Relaxed structures: Mg3Ti on amorphous ZrO2

The learned potential PET-MAD made the oxide and the electrode by melting and quenching. DFT then relaxed the atoms toward forces of 0.1 eV/Å.

A periodic stack of oxide and electrode (Mg41O84Ti14Zr42), relaxed in r2SCAN:
181
Lattice="10.5 0 0 0 10.5 0 0 0 26.584" pbc="T T T"
Zr 1.405 6.096 0.298
Zr 9.796 9.415 0.661
Zr 10.462 2.421 0.841
O 8.407 7.745 0.804
O 3.754 0.384 0.942
Zr 7.218 1.183 0.998
O 0.891 4.294 1.053
O 0.711 0.454 1.248
O 5.67 2.792 1.168
O 0.597 7.828 1.229
O 8.43 2.942 1.425
O 5.372 8.234 1.368
Zr 7.13 4.531 1.792
O 5.204 5.629 1.818
O 8.118 9.97 1.803
O 3.056 2.71 1.956
O 2.489 6.082 2.16
Zr 7.258 8.148 2.368
O 2.967 8.777 2.388
Zr 2.358 0.2 2.457
O 7.973 6.112 2.77
O 0.35 2.585 2.931
Zr 4.223 7.183 2.854
O 6.382 1.085 2.96
Zr 1.751 4.177 3.022
Zr 4.815 2.59 3.177
Zr 1.291 7.62 3.244
O 0.324 5.759 3.441
O 6.395 3.939 3.622
O 0.895 9.645 3.663
O 3.491 1.045 3.985
O 3.633 4.199 4.047
O 5.822 7.676 3.953
O 9.045 0.766 4.126
O 8.36 8.361 4.148
Zr 9.126 6.264 4.468
O 2.902 7.271 4.579
Zr 7.156 0.82 4.873
Zr 10.039 2.484 4.879
O 8.943 4.308 4.862
O 1.289 3.693 5.061
O 5.571 2.183 5.217
O 0.179 7.646 5.233
Zr 9.971 9.707 5.206
O 5.683 9.999 5.437
Zr 6.935 3.968 5.622
O 7.394 6.182 5.849
Zr 6.693 8.196 5.774
Zr 4.074 0.707 5.935
O 8.07 2.295 5.936
O 0.323 1.014 6.013
Zr 3.067 4.243 6.004
Zr 1.981 7.821 6.388
O 8.203 9.621 6.402
O 2.802 9.747 6.4
O 5.12 4.52 6.614
O 3.296 2.407 6.845
O 2.322 5.84 6.985
O 5.518 7.745 7.269
Mg 1.368 0.286 7.516
Mg 6.129 5.929 7.719
Mg 4.762 3.058 8.2
Mg 9.073 9.48 8.416
Mg 4.492 8.406 8.841
Mg 2.154 5.898 8.993
Mg 6.421 0.64 9.071
Mg 7.599 3.842 9.409
Mg 1.381 8.714 9.73
Mg 9.466 6.551 9.928
Mg 3.471 0.593 10.098
Mg 0.416 1.112 10.525
Mg 4.921 5.406 10.48
Mg 2.608 3.394 10.922
Mg 6.881 7.715 10.883
Ti 5.607 2.492 11.12
Ti 8.113 1.264 11.48
Mg 9.899 3.955 11.487
Ti 9.397 9.123 11.493
Mg 3.907 7.928 11.844
Ti 5.718 10.379 11.86
Mg 1.175 6.452 12.217
Ti 6.901 4.441 12.386
Mg 2.108 10.133 12.622
Ti 8.722 6.649 12.903
Mg 4.023 4.892 13.229
Ti 4.101 1.863 13.252
Ti 7.761 9.463 13.536
Ti 6.722 1.706 13.649
Mg 1.476 3.251 13.712
Ti 6.094 7.211 13.656
Mg 9.97 0.978 13.763
Mg 9.027 3.854 14.25
Mg 0.16 8.568 14.257
Ti 4.842 9.827 14.297
Mg 3.093 7.431 14.912
Mg 6.341 4.619 15.205
Mg 0.507 5.711 15.251
Mg 2.257 0.641 15.441
Mg 8.341 7.382 15.678
Ti 4.958 1.831 15.936
Mg 3.143 4.2 16.053
Mg 6.875 10.061 16.218
Mg 7.911 2.266 16.487
Mg 0.45 2.857 16.67
Mg 9.864 10.344 16.744
Mg 5.601 7.023 16.935
Mg 4.031 9.654 17.367
Mg 8.497 5.168 17.681
Mg 0.445 7.609 17.658
Mg 5.564 4.045 18.056
Ti 3.482 1.889 18.179
Mg 7.869 8.572 18.424
Ti 5.962 1.168 18.629
O 6.798 2.861 19.531
Mg 10.266 1.175 19.558
O 0.663 7.161 19.651
O 8.612 5.007 19.82
O 4.909 4.95 19.88
O 3.184 2.123 20.087
Zr 6.743 6.128 20.221
O 7.345 8.08 20.283
O 1.289 0.143 20.382
Zr 0.124 5.334 20.361
O 5.452 0.655 20.511
O 2.088 4.852 20.535
O 0.031 3.102 20.624
O 8.545 1.175 20.665
Zr 3.453 10.495 20.684
Zr 5.135 2.962 20.804
Zr 3.548 6.348 20.829
Zr 0.744 8.804 20.848
O 2.906 8.484 20.855
Zr 8.33 3.135 20.998
Zr 7.299 10.037 20.999
O 9.344 9.285 21.441
Zr 1.966 2.924 21.547
O 5.362 6.905 21.607
O 6.821 4.522 21.719
O 3.8 3.826 22.177
O 10.303 5.679 22.234
O 2.708 1.103 22.475
O 6.295 2.243 22.488
O 5.883 9.762 22.642
O 3.053 6.385 22.794
O 0.871 8.543 22.938
O 8.941 3.188 23.015
O 1.481 3.562 23.445
Zr 5.802 7.834 23.378
Zr 9.394 9.3 23.468
O 7.868 7.871 23.613
O 7.948 0.234 23.717
Zr 6.616 4.041 23.764
O 0.061 0.555 23.905
Zr 3.291 4.597 24.017
Zr 5.925 0.948 24.077
Zr 10.229 4.799 24.117
O 4.102 8.629 24.133
O 8.164 5.28 24.23
O 5.263 5.594 24.217
Zr 2.291 7.784 24.198
Zr 2.043 0.77 24.4
Zr 9.048 1.808 24.512
O 4.727 3.012 24.611
O 1.654 5.843 24.779
O 4.077 0.641 25.004
O 7.156 2.426 25.047
O 9.621 8.688 25.402
O 2.077 9.517 25.372
O 10.065 3.248 25.516
Zr 8.188 6.943 25.53
O 6.047 7.728 25.499
O 10.015 6.032 25.822
O 1.966 2.084 25.931
O 6.184 0.128 26.179
O 3.537 4.603 26.194
O 3.275 7.336 26.261
Zr 4.34 9.352 26.258
Zr 5.015 6.11 26.414
O 9.1 0.912 26.486
Zr 3.874 2.401 26.525
O 6.993 5.426 26.554

A periodic stack of oxide and electrode (Mg41O84Ti14Zr42), relaxed in r2SCAN:
181
Lattice="10.5 0 0 0 10.5 0 0 0 25.9077" pbc="T T T"
O 5.88 9.935 0.26
Zr 1.882 3.274 0.356
Zr 7.115 1.142 0.471
Zr 6.698 5.952 0.464
O 2.887 1.435 0.553
Zr 9.223 3.497 0.621
O 0.469 4.799 0.922
O 2.758 6.641 1.28
Zr 8.928 8.931 1.347
O 10.451 7.381 1.35
O 0.117 2.34 1.569
O 8.445 5.256 1.592
Zr 1.87 8.639 1.618
O 7.627 2.854 1.709
O 5.572 1.35 2.018
O 0.195 9.851 1.958
O 5.675 5.184 2.098
O 8.223 0.299 2.199
O 3.024 3.465 2.214
O 3.452 9.858 2.16
O 7.663 7.813 2.417
Zr 3.621 1.498 2.532
Zr 3.603 5.415 2.703
Zr 10.279 5.86 2.787
Zr 10.215 1.073 3.093
Zr 7.258 4.319 3.222
O 1.736 1.002 3.417
O 2.029 8.278 3.608
O 5.785 9.643 3.588
O 1.584 5.533 3.679
O 4.387 7.027 3.731
Zr 6.839 0.956 3.827
O 6.043 2.973 4.064
O 9.093 4.773 4.056
O 8.643 2.02 4.201
Zr 3.931 9.079 4.222
O 9.934 7.271 4.279
Zr 6.977 8.139 4.265
O 4.01 0.964 4.545
O 8.044 9.852 4.646
O 3.872 4.462 4.671
O 6.826 5.941 4.681
O 0.715 2.86 4.823
O 10.454 0.326 5.2
Zr 1.221 7.548 5.365
Zr 1.96 0.951 5.455
Zr 1.857 4.351 5.513
Zr 4.883 6.097 5.681
O 5.291 8.202 5.676
Zr 4.968 2.736 5.798
Zr 8.835 5.972 5.898
O 2.583 9.45 5.894
O 6.382 1.31 5.985
Zr 9.61 2.394 6.086
O 2.824 6.418 6.079
O 0.365 5.726 6.198
O 7.93 7.832 6.207
O 2.956 2.621 6.395
Zr 9.076 9.645 6.351
O 8.863 4.088 6.814
O 5.511 4.39 6.774
O 0.117 8.447 6.81
O 8.904 0.949 7.44
Mg 6.199 8.298 7.462
Mg 6.92 0.827 7.877
Mg 2.707 9.392 8.035
Mg 1.819 2.771 8.132
Mg 2.7 6.128 8.052
Ti 10.319 4.844 8.18
Mg 6.045 5.323 8.474
Mg 10.33 7.886 8.713
Mg 10.086 1.059 9.155
Ti 4.365 7.447 9.917
Mg 4.825 10.44 10.05
Mg 7.927 3.275 10.12
Mg 7.358 8.476 10.11
Ti 1.328 6.351 10.407
Mg 3.533 4.383 10.45
Ti 9.13 5.833 10.627
Mg 2.23 1.452 10.721
Ti 0.313 3.814 10.96
Ti 2.39 8.906 10.995
Mg 6.201 5.491 11.391
Mg 9.914 8.745 11.546
Mg 7.645 0.808 11.862
Mg 5.591 8.707 12.534
Mg 3.159 6.689 12.571
Mg 5.628 2.763 12.748
Mg 10.403 1.35 12.91
Ti 8.522 4.04 12.884
Mg 3.515 0.359 12.981
Ti 0.245 5.99 12.955
Mg 7.986 6.986 13.137
Mg 2.514 3.802 13.29
Mg 1.097 8.955 13.885
Mg 5.232 5.675 14.154
Ti 8.226 9.776 14.204
Ti 7.892 1.937 14.756
Ti 3.768 8.513 14.766
Ti 5.759 0.135 15.018
Mg 0.083 3.737 15.058
Ti 2.374 6.128 15.43
Ti 6.444 8.032 15.388
Mg 4.811 3.148 15.517
Mg 9.541 7.613 15.583
Mg 7.828 5.048 15.668
Mg 2.794 0.866 15.792
Mg 10.319 0.582 15.889
Mg 1.547 8.601 16.957
Mg 4.709 6.18 17.088
Mg 7.823 10.075 17.071
Mg 0.172 5.672 17.331
Mg 4.547 9.174 17.283
Mg 2.394 3.77 17.569
Mg 8.791 2.84 17.692
Mg 5.06 1.629 18.036
Mg 7.71 6.938 18.185
O 7.981 8.907 18.828
O 4.414 10.298 18.945
O 1.117 4.691 18.989
O 1.532 8.788 19.176
Zr 2.224 6.635 19.291
O 5.582 2.828 19.585
O 8.772 3.504 19.588
Zr 9.9 8.635 19.576
Zr 6.178 9.511 19.787
O 9.783 0.122 19.906
Mg 5.096 6.249 19.975
O 8.841 6.653 20.105
Zr 10.147 4.943 20.375
Zr 2.851 9.872 20.387
Zr 3.89 3.159 20.637
O 3.591 7.868 20.567
O 6.999 0.594 20.727
O 3.376 5.144 20.664
O 6.246 7.769 20.832
O 2.74 1.489 20.866
Zr 7.161 3.335 20.866
O 6.383 5.179 21.052
O 1.012 6.544 21.303
O 4.751 9.94 21.499
O 9.5 8.79 21.638
Zr 8.912 0.309 21.667
Zr 7.868 6.55 21.94
O 0.615 3.954 21.999
O 8.622 4.587 22.013
O 1.636 9.872 22.035
O 5.4 2.711 22.183
O 7.946 2.161 22.419
Zr 4.701 7.978 22.437
Zr 2.245 5.316 22.515
O 10.327 1.322 22.679
O 3.057 3.396 22.709
Zr 5.829 0.73 22.785
Zr 1.856 1.616 22.797
Zr 0.688 8.152 22.844
O 2.771 7.587 23.169
O 7.431 10.067 23.159
O 9.495 6.808 23.255
O 6.549 7.328 23.285
Zr 9.508 3.175 23.375
O 4.237 5.662 23.41
O 3.335 0.868 23.81
O 5.019 9.421 23.895
Zr 4.849 3.713 24.115
O 1.475 5.811 24.394
O 0.954 2.751 24.536
O 5.657 1.671 24.742
Zr 6.88 8.781 24.747
O 9.268 4.644 24.793
O 0.372 8.343 24.764
O 6.386 4.539 25.038
Zr 3.348 6.733 25.126
O 8.543 2.181 25.178
Zr 10.165 6.454 25.238
O 3.499 4.291 25.52
Zr 4.009 10.446 25.532
O 5.317 7.192 25.706
O 8.149 7.369 25.73
O 2.898 8.771 25.692
O 8.307 9.989 25.676

A periodic stack of oxide and electrode (Mg41O84Ti14Zr42), relaxed in r2SCAN:
181
Lattice="10.5 0 0 0 10.5 0 0 0 26.1733" pbc="T T T"
O 2.283 2.096 0.004
Zr 3.444 3.915 0.183
Zr 7.032 9.336 0.187
Zr 6.9 1.994 0.327
O 8.68 3.26 0.258
O 5.105 5.157 0.258
O 1.096 7.998 0.438
O 4.803 2.285 0.631
O 2.148 5.341 0.834
O 0.279 0.69 0.856
O 9.029 8.682 0.963
O 8.092 0.515 1.069
O 5.556 0.055 1.253
O 7.475 5.74 1.315
O 2.702 10.226 1.284
Zr 5.468 6.695 1.536
O 0.506 3.196 1.686
O 10.121 5.713 1.749
O 4.053 8.072 1.736
Zr 1.87 1.547 2.124
O 6.859 2.974 2.201
O 6.708 8.294 2.194
Zr 1.849 8.538 2.237
O 3.183 3.423 2.339
Zr 8.888 3.785 2.383
Zr 9.475 10.409 2.447
Zr 8.673 7.085 2.52
Zr 1.504 4.787 2.823
Zr 4.967 9.572 3.014
Zr 5.098 2.389 3.05
O 1.061 10.373 3.143
O 9.312 1.926 3.237
O 1.911 6.742 3.232
O 10.238 8.319 3.235
O 3.673 0.847 3.308
O 5.292 6.107 3.433
O 8.085 5.206 3.611
O 6.118 0.75 3.824
O 3.248 8.86 4.027
O 10.337 4.266 4.082
O 1.742 2.179 4.254
O 8.627 10.072 4.258
O 8.21 7.353 4.727
O 4.964 3.271 4.838
O 2.419 4.895 4.823
Zr 2.223 0 4.872
O 5.838 8.864 4.858
Zr 10.274 2.363 5.111
Zr 6.088 6.804 5.051
Zr 2.454 6.976 5.219
Zr 9.861 8.718 5.393
Zr 7.036 10.36 5.445
Zr 8.979 5.31 5.465
O 0.307 0.391 5.733
O 1.461 8.711 5.743
O 8.343 3.118 5.808
Zr 2.944 3.212 5.813
O 0.006 6.672 5.903
O 4.292 6.899 6.102
O 6.92 5.406 6.317
O 3.011 1 6.441
Zr 6.4 3.266 6.458
O 6.216 1.251 6.695
O 8.412 9.43 6.705
O 1.102 3.049 6.824
Mg 1.182 0.842 7.535
O 4.234 3.235 7.468
Ti 9.72 3.19 7.707
Mg 4.5 1.173 7.755
Mg 0.429 6.219 7.845
Mg 3.921 6.827 8.104
Mg 8.842 10.326 8.397
Mg 7.427 5.351 8.48
Ti 1.708 3.543 8.715
Mg 4.676 4.029 9.324
Mg 0.955 9.094 9.748
Mg 7.645 2.418 9.848
Ti 0.032 1.756 9.971
Ti 9.952 4.432 9.994
Mg 5.825 9.938 10.033
Mg 8.935 7.373 10.219
Mg 2.945 1.106 10.339
Mg 2.055 6.095 10.499
Mg 5.679 6.957 10.714
Ti 1.499 3.407 11.518
Mg 8.69 10.28 11.499
Mg 3.402 8.751 11.674
Mg 7.401 4.799 11.774
Ti 9.507 2.588 12.409
Mg 4.102 4.561 12.494
Mg 0.637 7.953 12.539
Mg 0.935 0.443 12.615
Mg 10.207 5.272 12.863
Mg 8.216 7.558 13.119
Mg 6.089 9.66 13.067
Mg 3.631 1.244 13.295
Mg 6.64 2.262 13.417
Mg 5.01 7.073 13.949
Ti 1.459 3.221 13.98
Mg 8.628 0.27 14.545
Ti 2.09 5.919 14.628
Mg 2.751 9.117 14.626
Mg 7.004 5.127 14.838
Mg 4.139 3.395 15.222
Ti 0.004 8.635 15.333
Mg 9.21 3.133 15.372
Ti 1.074 1.111 15.458
Mg 5.426 0.328 15.606
Ti 9.723 6.197 15.584
Ti 7.478 8.284 15.64
Ti 1.312 3.963 16.404
Mg 4.366 7.972 16.859
Ti 1.37 6.74 17.13
Mg 6.512 3.149 17.306
Mg 3.251 1.609 17.467
Mg 3.977 5.138 17.475
Mg 7.143 6.315 17.617
Mg 1.751 9.567 17.559
Mg 9.32 8.344 17.817
Mg 10.357 1.592 17.998
Mg 6.647 9.735 18.045
O 1.023 6.288 18.987
O 6.242 3.144 19.28
O 3.923 1.252 19.354
O 3.582 4.639 19.429
O 1.905 9.653 19.576
O 9.626 8.282 19.8
O 6.054 9.48 19.924
Zr 3.987 9.686 19.923
O 10.408 1.418 20.043
Zr 4.416 2.994 20.187
Zr 7.124 4.764 20.206
Zr 2.715 6.364 20.222
O 9.079 4.37 20.384
Zr 10.085 6.269 20.498
Zr 0.134 9.888 20.536
O 4.007 7.763 20.695
Zr 7.594 8.264 20.675
O 6.353 6.55 20.865
Zr 10.196 2.938 21.37
O 0.862 4.729 21.496
O 1.249 7.407 21.477
O 5.752 3.949 21.705
O 8.734 9.915 21.706
O 3.715 10.266 21.916
O 3.53 2.554 22.01
O 3.463 5.532 22.043
O 8.877 6.994 22.029
O 1.048 10.016 22.282
O 8.76 2.38 22.525
Zr 5.149 6.613 22.468
O 6.261 1.036 22.564
O 6.589 8.463 22.717
O 1.095 2.499 22.88
Zr 2.355 0.913 23.007
Zr 2.098 4.426 23.181
Zr 8.215 0.609 23.271
Zr 5.31 2.746 23.277
O 3.944 8.014 23.342
Zr 1.858 8.15 23.277
Zr 5.166 9.809 23.368
O 6.658 5.918 23.688
Zr 8.302 7.434 23.878
O 4.115 1.108 24.13
O 1.902 6.249 24.168
O 3.737 3.849 24.321
O 0.016 7.912 24.281
O 9.868 0.973 24.628
O 2.016 9.972 24.594
O 8.468 9.334 24.658
O 6.54 3.309 24.839
O 6.78 0.591 24.979
O 0.828 4.138 24.963
O 9.058 5.888 25.056
O 4.977 9.351 25.301
Zr 7.168 5.174 25.561
Zr 10.406 9.58 25.629
O 6.821 7.412 25.711
Zr 0.081 2.469 25.843
Zr 0.545 6.168 25.776
Zr 3.927 0.395 26.093

A periodic stack of oxide and electrode (Mg41O84Ti14Zr42), relaxed in r2SCAN:
181
Lattice="10.5 0 0 0 10.5 0 0 0 25.9509" pbc="T T T"
O 8.437 3.311 0.104
Zr 7.7 5.437 0.127
Zr 7.167 8.924 0.059
Zr 6.751 2.122 0.259
O 7.881 0.3 0.355
O 5.975 4.185 0.383
Zr 4.503 5.729 0.467
O 0.38 4.141 0.796
O 10.461 1.653 1.061
O 8.5 7.494 1.064
O 3.907 7.74 1.162
O 10.316 9.496 1.424
O 2.694 10.295 1.569
O 5.312 1.679 1.743
O 0.6 6.972 1.656
Zr 1.585 5.216 1.85
O 6.195 9.265 1.911
O 3.551 4.496 2.04
O 8.315 4.901 2.087
O 5.801 6.309 2.112
Zr 9.495 3.142 2.172
O 7.753 2.063 2.349
Zr 1.041 0.452 2.414
Zr 9.729 8.124 2.873
Zr 4.161 2.77 3.014
Zr 4.921 7.943 2.958
Zr 6.71 0.463 3.078
O 2.351 1.924 3.307
O 0.438 4.29 3.385
Zr 7.032 5.458 3.533
O 10.235 1.786 3.692
O 8.343 9.644 3.718
O 3.233 7.148 3.928
O 5.57 4.045 3.994
O 8.314 7.024 4.002
O 0.539 9.624 4.027
O 5.256 1.476 4.334
O 5.687 9.46 4.347
O 0.328 7.051 4.395
O 5.771 6.823 4.674
Zr 1.179 2.986 4.852
O 3.022 3.939 4.89
O 8.018 4.411 5.008
O 7.74 1.323 5.069
Zr 9.572 0.395 5.181
Zr 1.916 8.143 5.218
Zr 4.103 5.598 5.365
Zr 7.31 8.429 5.402
Zr 9.619 5.814 5.523
O 3.059 9.778 5.549
Zr 6.525 2.914 5.552
Zr 4.805 0.057 5.977
O 0.151 4.191 6.136
O 0.593 1.419 6.159
O 8.905 9.378 6.315
O 2.868 6.684 6.47
O 5.442 4.646 6.609
O 8.075 6.885 6.586
O 5.297 1.878 6.846
O 6.041 9.207 6.857
Mg 7.015 5.574 7.671
Mg 9.463 8.039 7.717
Mg 9.727 3.521 7.825
Mg 1.162 1.128 8.138
Mg 4.762 3.333 8.061
Mg 1.745 6.844 8.107
Mg 5.795 8.784 8.785
Mg 8.477 0.407 9.351
Mg 2.09 4.153 9.88
Mg 7.474 3.28 9.955
Mg 9.898 5.651 9.982
Mg 5.223 5.914 10.016
Mg 0.668 9.287 10.03
Mg 3.64 10.395 10.176
Ti 10.204 2.455 10.52
Mg 7.904 8.176 10.707
Mg 4.698 2.93 10.946
Ti 1.467 1.628 11.274
Mg 2.569 7.028 11.255
Ti 6.494 0.473 11.715
Mg 9.536 10.393 12.337
Mg 7.991 5.417 12.432
Mg 10.366 7.512 12.462
Ti 4.68 9.02 12.73
Ti 1.921 9.61 12.71
Ti 3.786 1.058 12.839
Mg 0.283 4.452 12.799
Mg 8.475 2.422 12.893
Mg 5.133 6.114 12.951
Mg 3.032 4.084 13.099
Mg 7.545 8.471 13.593
Mg 5.916 3.317 13.693
Mg 1.043 1.603 14.255
Ti 2.501 7.153 14.289
Ti 5.882 0.261 14.438
Ti 3.278 9.936 15.002
Mg 0.348 9.233 15.079
Ti 7.001 5.881 15.235
Mg 9.875 6.533 15.161
Ti 4.975 7.863 15.359
Mg 8.589 0.751 15.524
Mg 9.198 3.683 15.496
Mg 3.856 2.282 15.594
Ti 4.409 5.363 15.651
Mg 1.577 4.502 15.836
Mg 7.705 8.482 16.527
Mg 6.549 3.134 16.627
Mg 2.838 7.362 17.346
Mg 1.841 1.153 17.422
Mg 5.211 10.156 17.384
Ti 5.801 6.606 17.754
Mg 8.917 5.533 17.905
Mg 9.948 9.804 17.867
Mg 3.738 4.158 18.038
Ti 9.136 2.212 18.396
O 7.138 5.72 18.921
O 2.557 1.233 19.331
O 10.311 6.298 19.278
O 5.386 10.242 19.431
O 2.671 7.408 19.464
O 0.392 9.193 19.451
O 4.824 3.824 19.76
Zr 6.961 3.787 19.836
O 2.295 4.338 19.827
O 5.224 7.277 19.755
Zr 7.439 10.434 19.795
O 10.392 2.476 19.868
O 7.848 1.958 20.026
Zr 0.228 4.442 20.117
Zr 4.048 8.959 20.27
Zr 0.693 0.583 20.357
Zr 0.848 7.593 20.485
Zr 3.814 5.739 20.573
O 8.039 8.632 20.599
Zr 3.374 2.502 20.658
Zr 7.115 6.843 20.653
O 8.273 5.019 21.011
O 9.358 0.326 21.272
O 2.28 9.505 21.266
O 1.716 1.965 21.756
O 6.598 3.153 21.828
O 0.278 5.477 21.873
O 5.576 5.977 21.86
O 6.923 0.165 21.961
O 2.65 6.856 21.994
O 4.903 8.807 22.121
O 4.339 1.52 22.162
O 3.596 4.176 22.22
Zr 8.146 1.817 22.327
O 0.077 8.495 22.274
O 7.859 7.128 22.654
Zr 8.647 9.218 22.652
Zr 8.983 5.356 22.943
Zr 2.107 8.63 23.187
O 9.296 3.313 23.252
Zr 5.351 0.116 23.408
Zr 5.474 3.731 23.411
Zr 5.607 7.211 23.524
Zr 2.576 1.958 23.623
O 8.991 0.475 23.706
Zr 2.46 5.462 23.763
O 6.728 9.019 23.932
O 3.208 10.382 23.894
O 7.124 4.917 24.01
O 6.601 1.876 24.096
O 1.52 3.762 24.071
O 1.107 6.906 24.105
O 4.518 5.459 24.292
O 3.73 7.859 24.347
O 4.163 2.669 24.599
O 1.005 1.307 24.684
O 9.087 8.729 24.833
O 9.413 5.798 24.986
Zr 10.331 2.985 25.075
O 1.314 9.143 25.174
Zr 9.989 0.122 25.512
O 5.231 10.183 25.499
O 6.247 6.964 25.552
Zr 10.478 7.52 25.692
O 2.526 5.613 25.939
Zr 3.416 9.375 25.914

A periodic stack of oxide and electrode (Mg41O84Ti14Zr42), relaxed in r2SCAN:
181
Lattice="10.5 0 0 0 10.5 0 0 0 26.0776" pbc="T T T"
Zr 2.068 2.626 0.065
Zr 2.241 7.937 0.065
Zr 9.79 0.577 0.236
O 3.257 4.261 0.449
Zr 10.034 5.961 0.433
Zr 7.475 3.112 0.645
O 3.599 1.336 0.94
O 0.632 4.143 0.898
O 5.981 9.956 0.948
O 3.847 6.715 0.994
O 0.899 1.312 1.407
O 6.414 7.412 1.448
O 5.897 4.556 1.529
O 8.611 4.611 1.478
O 1.175 6.788 1.451
O 2.992 9.184 1.532
O 8.79 9.623 1.685
O 8.829 1.736 1.813
O 6.3 1.988 1.902
O 9.146 7 2.024
Zr 2.345 5.158 2.086
Zr 2.608 0.558 2.504
Zr 4.598 8.073 2.464
Zr 7.28 0.254 2.55
Zr 7.391 5.999 2.6
Zr 0.07 2.87 2.707
Zr 5.512 3.274 3.321
Zr 9.591 8.489 3.384
O 3.676 4.331 3.484
O 0.803 4.612 3.62
O 3.092 6.957 3.56
O 6.07 9.343 3.593
O 4.082 1.645 3.72
O 5.603 6.709 3.737
O 0.837 9.774 3.713
O 3.544 9.706 3.802
O 1.562 1.857 3.918
O 7.15 4.371 3.937
O 6.535 1.406 4.316
O 8.14 7.118 4.325
O 8.555 9.969 4.313
O 9.553 2.015 4.548
O 0.404 7.425 4.63
Zr 2.218 8.444 4.836
Zr 4.973 0.11 5.006
Zr 4.183 5.838 5.141
Zr 3.008 2.787 5.208
Zr 0.527 0.7 5.39
O 4.948 3.71 5.434
Zr 0.79 5.617 5.417
Zr 6.599 8.016 5.356
Zr 8.049 1.137 5.738
O 4.457 8.415 5.683
Zr 7.738 4.838 5.947
O 2.489 4.618 6.002
O 6.077 6.119 6.086
O 1.941 9.84 6.275
O 6.634 10.073 6.297
O 4.185 1.384 6.407
O 1.622 1.974 6.481
O 9.629 5.339 6.464
O 7.495 2.885 6.658
O 9.618 0.604 6.908
Mg 5.389 2.901 7.224
Mg 2.683 0.685 7.633
Mg 3.905 8.056 7.564
Mg 3.053 5.202 7.988
Ti 6.106 6.149 8.062
Mg 9.161 6.483 8.19
Mg 6.828 9.171 8.275
Mg 7.647 3.724 8.72
Mg 9.669 1.231 8.836
Mg 1.668 7.36 9.586
Mg 0.61 4.313 9.774
Mg 3.197 2.884 9.93
Mg 5.796 1.467 10.256
Mg 4.752 7.826 10.432
Mg 10.108 9.17 10.705
Mg 2.963 10.409 10.703
Mg 7.472 6.51 10.793
Mg 5.641 4.389 11.218
Ti 8.724 3.566 11.322
Mg 0.706 1.584 11.587
Mg 8.152 0.465 11.704
Mg 2.98 5.403 11.78
Mg 10.15 6.479 11.751
Ti 3.67 2.515 12.727
Mg 2.123 8.13 12.666
Mg 5.252 10.176 12.818
Mg 0.683 4.196 13.006
Ti 6.557 2.443 13.118
Ti 7.916 8.314 13.235
Mg 5.239 7.024 13.296
Ti 7.953 4.887 13.461
Ti 10.045 9.781 13.615
Ti 9.245 2.274 13.718
Mg 2.369 0.261 13.943
Ti 5.052 4.287 14.385
Ti 7.579 0.32 14.63
Mg 10.176 6.922 14.572
Mg 2.503 5.966 14.991
Mg 2.184 2.833 15.225
Ti 4.933 1.677 15.258
Ti 7.26 3.085 15.534
Mg 5.203 8.982 15.728
Mg 7.151 6.312 15.821
Mg 9.933 4.32 15.914
Mg 1.584 8.842 16.085
Mg 10.203 1.114 16.175
Mg 8.903 8.877 16.26
Mg 4.867 3.993 17.476
Mg 6.745 0.819 17.558
Ti 0.372 6.689 17.616
Mg 3.129 0.674 17.666
Mg 1.71 4.13 17.789
Ti 3.031 6.712 17.847
Mg 8.286 7.405 18.631
Mg 10.269 9.745 19.039
O 6.99 1.427 19.398
O 10.03 6.636 19.363
O 5.267 4.539 19.547
O 2.481 0.286 19.57
O 3.265 6.972 19.727
O 1.509 3.75 19.806
O 6.842 6.881 19.84
O 10.1 1.05 19.924
O 8.558 3.939 19.858
O 8.666 8.835 20.062
Zr 3.421 4.801 20.202
O 4.909 9.884 20.213
Zr 10.302 4.897 20.421
O 0.919 8.808 20.432
Zr 1.435 1.767 20.471
Zr 2.956 8.892 20.539
Zr 5.382 1.337 20.747
Zr 8.469 2.022 20.749
Zr 6.956 5.016 20.693
O 3.634 2.607 20.828
Zr 6.563 8.66 20.833
O 6.666 2.946 21.409
Zr 9.886 7.927 21.441
O 7.045 0.081 21.576
O 10.296 3.138 21.682
O 8.774 5.894 21.675
O 5.008 7.832 21.811
O 0.731 6.287 21.895
O 2.923 4.77 22.196
O 1.808 1.338 22.369
O 7.861 8.172 22.534
O 2.758 9.063 22.538
O 6.359 5.182 22.602
O 5.027 1.615 22.797
O 8.528 1.622 22.883
O 10.188 9.528 22.852
Zr 3.315 2.813 22.971
Zr 8.244 10.094 23.231
Zr 6.507 3.13 23.533
Zr 1.551 5.647 23.618
Zr 9.945 2.99 23.739
Zr 8.017 5.801 23.703
Zr 4.517 8.115 23.681
Zr 1.688 10.339 23.931
O 1.635 3.665 24.19
O 4.601 3.905 24.222
O 9.904 4.993 24.288
O 5.997 9.532 24.347
O 3.268 6.635 24.461
O 3.094 1.411 24.611
O 0.492 1.401 24.779
O 5.874 7.004 24.855
O 0.808 6.908 25.044
O 3.423 9.368 24.953
O 6.946 4.532 25.156
O 8.434 9.962 25.216
O 6.231 1.926 25.272
O 8.502 6.983 25.446
Zr 4.867 0.521 25.546
O 8.874 2.379 25.453
O 0.885 9.573 25.678
Zr 4.94 5.281 25.756
Zr 7.103 8.428 25.896
